Relaxed crystal structures

LiCd7PdRh15O32 (R3m), relaxed in r2SCAN:
{"group": "R3m", "cell": {"a": 12.403, "c": 15.205}, "sites": [["Pd", "3a", 0, 0, 0], ["Li", "3a", 0, 0, 0.376], ["Cd", "3a", 0, 0, 0.6227], ["Cd", "9b", 0.8319, 0.1681, 0.0408], ["Cd", "9b", 0.1694, 0.8306, 0.9594], ["Rh", "9b", 0.4989, 0.5011, 0.0001], ["Rh", "9b", 0.0828, 0.9172, 0.1674], ["Rh", "9b", 0.9164, 0.0836, 0.8333], ["Rh", "18c", 0.2483, -0.0001, 0.499], ["O", "3a", 0, 0, 0.235], ["O", "3a", 0, 0, 0.7676], ["O", "9b", 0.833, 0.167, 0.8985], ["O", "9b", 0.1664, 0.8336, 0.1008], ["O", "9b", 0.9284, 0.0716, 0.0887], ["O", "9b", 0.0719, 0.9281, 0.9114], ["O", "9b", 0.0929, 0.9071, 0.4214], ["O", "9b", 0.9046, 0.0954, 0.5774], ["O", "18c", 0.5955, 0.9044, 0.4226], ["O", "18c", 0.405, 0.0956, 0.5765]]}

LiCd7PdRh15O32 (Cm), relaxed in r2SCAN:
{"group": "Cm", "cell": {"a": 12.413, "b": 12.401, "c": 8.769, "beta": 90.02}, "sites": [["Pd", "2a", 0, 0, 0], ["Li", "2a", 0.871, 0, 0.3768], ["Cd", "2a", 0.3759, 0, 0.373], ["Cd", "4b", 0.6257, 0.2476, 0.8704], ["Cd", "2a", 0.6272, 0, 0.6208], ["Cd", "2a", 0.1257, 0, 0.6192], ["Cd", "4b", 0.3753, 0.2497, 0.1264], ["Rh", "2a", 0.501, 0, -0.002], ["Rh", "4b", 0.2513, 0.2516, 0.497], ["Rh", "2a", 0.2502, 0, -0.0027], ["Rh", "2a", 0.7517, 0, 0.0011], ["Rh", "4b", 0.4996, 0.2518, 0.4968], ["Rh", "4b", 0.1238, 0.1243, 0.2479], ["Rh", "4b", 0.6271, 0.1241, 0.2487], ["Rh", "4b", 0.8759, 0.1243, 0.7455], ["Rh", "4b", 0.3757, 0.1253, 0.7472], ["O", "2a", 0.2319, 0, 0.2298], ["O", "2a", 0.7365, 0, 0.2343], ["O", "4b", 0.4827, 0.2507, 0.7292], ["O", "2a", 0.0144, 0, 0.2318], ["O", "2a", 0.5192, 0, 0.2306], ["O", "4b", 0.269, 0.2512, 0.7293], ["O", "4b", 0.1241, 0.1075, 0.0145], ["O", "4b", 0.627, 0.1065, 0.0162], ["O", "4b", 0.8752, 0.1388, 0.5132], ["O", "4b", 0.3756, 0.1437, 0.515], ["O", "2a", 0.7684, 0, 0.7667], ["O", "2a", 0.2682, 0, 0.765], ["O", "4b", 0.5185, 0.2498, 0.2649], ["O", "2a", 0.9842, 0, 0.7664], ["O", "2a", 0.483, 0, 0.7651], ["O", "4b", 0.7319, 0.2512, 0.265], ["O", "4b", 0.8769, 0.1076, 0.9809], ["O", "4b", 0.375, 0.1069, 0.9802], ["O", "4b", 0.1259, 0.1427, 0.4788], ["O", "4b", 0.6248, 0.1432, 0.4802]]}

TlCd8Rh15O32 (R-3m), relaxed in r2SCAN:
{"group": "R-3m", "cell": {"a": 12.453, "c": 15.415}, "sites": [["Tl", "3a", 0, 0, 0], ["Cd", "6c", 0, 0, 0.378], ["Cd", "18h", 0.8323, 0.1677, 0.0403], ["Rh", "9e", 0.5, 0, 0], ["Rh", "18h", 0.0838, 0.9162, 0.1716], ["Rh", "18g", 0.2504, 0, 0.5], ["O", "6c", 0, 0, 0.237], ["O", "18h", 0.8343, 0.1657, 0.8973], ["O", "18h", 0.9235, 0.0765, 0.1023], ["O", "18h", 0.0956, 0.9044, 0.4227], ["O", "36i", 0.5974, 0.9067, 0.421]]}

CuCd7Rh15TiO32 (R3m), relaxed in r2SCAN:
{"group": "R3m", "cell": {"a": 12.447, "c": 15.027}, "sites": [["Ti", "3a", 0, 0, 0], ["Cu", "3a", 0, 0, 0.3741], ["Cd", "3a", 0, 0, 0.624], ["Cd", "9b", 0.8303, 0.1697, 0.0435], ["Cd", "9b", 0.1714, 0.8286, 0.9569], ["Rh", "9b", 0.4988, 0.5012, -0.0002], ["Rh", "9b", 0.0831, 0.9169, 0.1641], ["Rh", "9b", 0.916, 0.084, 0.8368], ["Rh", "18c", 0.2475, 0.0001, 0.4988], ["O", "3a", 0, 0, 0.2327], ["O", "3a", 0, 0, 0.7717], ["O", "9b", 0.8317, 0.1683, 0.8996], ["O", "9b", 0.1672, 0.8328, 0.0995], ["O", "9b", 0.9281, 0.0719, 0.0824], ["O", "9b", 0.0722, 0.9278, 0.9178], ["O", "9b", 0.0915, 0.9085, 0.4204], ["O", "9b", 0.905, 0.095, 0.5778], ["O", "18c", 0.5952, 0.9029, 0.4237], ["O", "18c", 0.4052, 0.0969, 0.575]]}
